Relaxed structures: R-3m Sb(0001) on Im-3m Mo(111)

1 cell of Sb(0001) on 1 of Mo(111), with [11-20] along [10-1]; the film is strained by +2.9% and +2.9% in the plane and −3.9% along its normal. The learned potential PET-MAD placed the film on the substrate, for up to three pairs of terminations. DFT then relaxed up to 6 Å on each side of the interface, with the rest of the substrate held and the rest of the film rigid, and the same atoms of each slab alone.

The interface (Mo13Sb8), relaxed in r2SCAN+rVV10:
21
Lattice="4.4531 0 0 -2.2266 3.8565 0 0 0 38.4" pbc="T T F"
Mo -2.221 3.851 7.153
Mo 2.231 1.283 7.872
Mo 0.003 2.567 8.597
Mo -2.224 3.853 9.591
Mo 2.229 1.284 10.488
Mo 0.001 2.57 11.379
Mo 0 0 12.334
Mo 2.232 1.282 13.241
Mo 0.008 2.567 14.152
Mo -2.22 3.853 15.039
Mo 2.238 1.279 15.882
Mo 0.011 2.565 16.867
Mo -2.226 3.856 17.695
Sb 2.241 1.278 18.748
Sb -2.108 3.796 20.59
Sb 0.055 2.546 22.337
Sb 2.356 1.221 23.918
Sb -2.097 3.791 26.086
Sb 0.128 2.506 27.523
Sb 2.356 1.223 29.792
Sb -2.097 3.792 31.235

The strained slab of R-3m Sb(0001) alone (Sb8), relaxed in r2SCAN+rVV10:
8
Lattice="4.4531 0 0 -2.2266 3.8565 0 0 0 25.6" pbc="T T F"
Sb 2.218 1.308 6.537
Sb 0.002 0.017 8.015
Sb -0.002 2.585 10.249
Sb 2.239 1.291 11.717
Sb 0.013 0.005 13.885
Sb 0.011 2.576 15.322
Sb 2.24 1.293 17.592
Sb 0.013 0.006 19.035
